Relaxed point defects in Cu2LiSbS4 (I-42m)

Each is one defect in a periodic cell, named by the atoms that it adds and removes. Nearby atoms may have rearranged, and its site needn't be the most stable one. Unless it was free, the lattice is the bulk crystal's, which may come from another functional.

Cu in place of one S atom (Cu13Li6S23Sb6, charge -4, atomic moments summing to 0.8 μB), loosely relaxed in r2SCAN:
48
Lattice="2.746 -8.2378 -5.3289 2.746 8.2378 -5.3289 8.2378 -2.746 5.3289" pbc="T T T"
S 6.744 -0.416 -8.541
Cu 5.613 -2.358 -7.668
S 6.823 -4.044 -6.742
S 9.678 -1.452 -6.694
S 4.118 3.916 -6.635
S 4.084 -1.124 -6.497
Sb 5.72 0.217 -5.251
Li 2.813 -8.128 -5.224
Sb 5.504 -5.565 -5.163
Li 8.169 -2.743 -5.226
Li 8.202 2.693 -5.174
Sb 5.29 5.564 -5.166
Li 2.725 2.718 -5.052
S 3.78 -3.891 -4.218
S 12.227 -1.388 -3.872
S 6.89 4.151 -3.905
S 9.579 -4.093 -3.755
S 9.567 1.28 -3.811
S 6.732 -1.508 -3.734
S 4.158 1.296 -3.707
Cu 6.247 -8.526 -3.137
Cu 2.448 -5.159 -3.058
Cu 8.15 -5.683 -2.852
Cu 5.258 -3.029 -2.715
Cu 8.18 -0.161 -2.579
Cu 2.742 -0.115 -2.573
Cu 5.456 2.828 -2.626
Cu 4.637 -6.655 -2.54
Cu 10.892 -2.662 -2.494
Cu 11.008 2.63 -2.527
S 6.064 -5.068 -1.999
S 7.003 1.503 -1.574
S 9.57 -6.896 -1.539
S 4.055 -1.618 -1.436
S 1.404 1.371 -1.432
S 9.685 4.125 -1.331
S 9.558 -1.363 -1.188
Li 5.844 -0.351 -0.458
Li 10.703 -5.275 -0.162
Sb 8.047 -2.963 -0.056
Sb 8.235 -8.192 -0.005
Sb 8.253 2.786 0.09
S 4.657 1.054 0.907
S 6.997 -1.339 1.434
S 9.519 -4.131 1.525
S 9.75 1.675 1.652
Cu 5.596 -2.742 2.634
Cu 8.417 0.092 2.64
